Relaxed structures: Zn0.1875Cd0.8125S/Al0.1875Ga0.8125As on Al0.1875Ga0.8125As(110)

Each layer is strained to the substrate's lattice, and an alloy is one quasirandom cell.

Bulk Zn0.1875Cd0.8125S, strained in its (110) plane (Zn0.1875Cd0.8125S), relaxed in r2SCAN+rVV10:
{"group": "Pm", "cell": {"a": 8.331, "b": 7.996, "c": 11.308, "beta": 90.0}, "sites": [["Cd", "1a", 0.3749, 0, 0.9965], ["Cd", "1a", 0.375, 0, 0.4952], ["Cd", "1b", 0.3749, 0.5, 0.4959], ["Cd", "1b", 0.375, 0.5, 0.9986], ["Cd", "1b", 0.8751, 0.5, 0.9976], ["Cd", "2c", 0.1162, 0.2456, 0.7441], ["Cd", "2c", 0.1171, 0.2479, 0.2508], ["Cd", "2c", 0.633, 0.248, 0.2508], ["Cd", "2c", 0.6339, 0.2457, 0.7442], ["S", "1a", 0.1092, 0, 0.8841], ["S", "1a", 0.1096, 0, 0.3873], ["S", "1a", 0.6403, 0, 0.3872], ["S", "1a", 0.6406, 0, 0.8841], ["S", "1b", 0.1092, 0.5, 0.3845], ["S", "1b", 0.1249, 0.5, 0.8742], ["S", "1b", 0.6253, 0.5, 0.8743], ["S", "1b", 0.6407, 0.5, 0.3845], ["S", "2c", 0.375, 0.2493, 0.1338], ["S", "2c", 0.375, 0.2488, 0.6296], ["S", "2c", 0.875, 0.2501, 0.6089], ["S", "2c", 0.8751, 0.2357, 0.1178], ["Zn", "1a", 0.8749, 0, 0.4994], ["Zn", "1a", 0.8749, 0, 0.9981], ["Zn", "1b", 0.8749, 0.5, 0.4985]]}

A superlattice of the two layers (6 Al, 32 As, 26 Cd, 26 Ga, 32 S and 6 Zn atoms), relaxed in r2SCAN:
128
Lattice="7.996 0 0 0 11.308 0 0 0 32.6527" pbc="T T T"
S 1.999 4.284 0.924
S 5.996 4.284 0.924
Zn 0 5.605 0.936
S 1.885 9.836 0.945
S 6.111 9.836 0.945
Cd 3.998 11.271 0.948
Zn 3.998 5.613 0.956
Zn 0 11.264 0.962
S 0 1.145 2.98
Cd 1.969 2.733 2.954
Cd 6.027 2.733 2.954
S 0 6.756 2.97
S 3.998 6.787 2.982
Cd 1.982 8.307 2.974
Cd 6.013 8.307 2.974
S 3.998 1.254 3.109
S 1.986 4.011 5.133
S 6.01 4.011 5.133
S 1.993 9.622 5.136
S 6.003 9.622 5.136
Cd 0 5.541 5.182
Cd 3.998 5.523 5.185
Cd 0 11.182 5.181
Cd 3.998 11.155 5.19
S 3.998 1.248 7.279
Cd 1.967 2.728 7.297
Cd 6.029 2.728 7.297
Cd 1.983 8.311 7.293
Cd 6.013 8.311 7.293
S 0 1.145 7.385
S 0 6.763 7.39
S 3.998 6.794 7.387
S 2.001 4.247 9.322
S 5.996 4.247 9.322
Zn 0 5.491 9.341
Zn 3.998 5.502 9.33
S 1.886 9.805 9.322
S 6.11 9.805 9.322
Zn 0 11.163 9.331
Cd 3.998 11.177 9.374
S 0 1.148 11.278
Cd 1.97 2.728 11.338
Cd 6.026 2.728 11.338
S 0 6.742 11.311
S 3.998 6.781 11.286
Cd 1.981 8.295 11.332
Cd 6.015 8.295 11.332
S 3.998 1.247 11.472
S 1.99 3.996 13.515
S 6.006 3.996 13.515
Cd 0 5.517 13.527
Cd 3.998 5.503 13.484
S 1.998 9.622 13.479
S 5.998 9.622 13.479
Cd 0 11.154 13.465
Cd 3.998 11.152 13.57
S 0 1.196 15.663
S 3.998 1.205 15.718
Cd 2.008 2.797 15.745
Cd 5.988 2.797 15.745
S 0 6.877 15.698
S 3.998 6.858 15.674
Cd 2.007 8.472 15.735
Cd 5.989 8.472 15.736
Al 0 0.119 17.685
Al 0 5.757 17.695
Al 3.998 5.758 17.686
Ga 3.998 0.08 17.77
As 1.999 4.399 17.754
As 5.997 4.399 17.754
As 1.988 10.046 17.763
As 6.008 10.046 17.763
As 0 1.579 19.663
As 3.998 1.59 19.693
Ga 1.994 2.995 19.734
Ga 6.002 2.995 19.734
As 0 7.226 19.666
As 3.998 7.229 19.66
Ga 1.998 8.638 19.741
Ga 5.998 8.637 19.741
Ga 0 0.162 21.674
Ga 3.998 0.159 21.686
As 2 4.405 21.722
As 5.996 4.405 21.722
Ga 0 5.816 21.675
Ga 3.998 5.819 21.673
As 1.999 10.056 21.724
As 5.997 10.056 21.724
As 0 1.571 23.686
As 3.998 1.576 23.684
Ga 1.998 2.987 23.71
Ga 5.998 2.987 23.71
As 0 7.223 23.684
As 3.998 7.222 23.688
Ga 2 8.638 23.712
Ga 5.996 8.638 23.712
Al 0 0.161 25.691
Ga 3.998 0.154 25.674
As 1.998 4.403 25.709
As 5.997 4.403 25.709
Al 0 5.812 25.685
Al 3.998 5.811 25.694
As 1.997 10.057 25.706
As 5.999 10.057 25.706
As 0 1.566 27.698
As 3.998 1.562 27.67
Ga 2.001 2.979 27.702
Ga 5.995 2.979 27.702
As 0 7.244 27.671
As 3.998 7.23 27.695
Ga 2.003 8.652 27.711
Ga 5.993 8.652 27.711
Ga 0 0.178 29.719
Ga 3.998 0.174 29.68
As 1.993 4.42 29.681
As 6.002 4.42 29.681
Ga 0 5.833 29.66
Ga 3.998 5.836 29.709
As 1.998 10.06 29.719
As 5.998 10.06 29.719
As 3.998 1.617 31.636
Ga 1.976 2.956 31.627
Ga 6.02 2.956 31.627
Ga 1.98 8.543 31.64
Ga 6.016 8.543 31.64
As 0 7.135 31.707
As 0 1.53 31.755
As 3.998 7.176 31.75
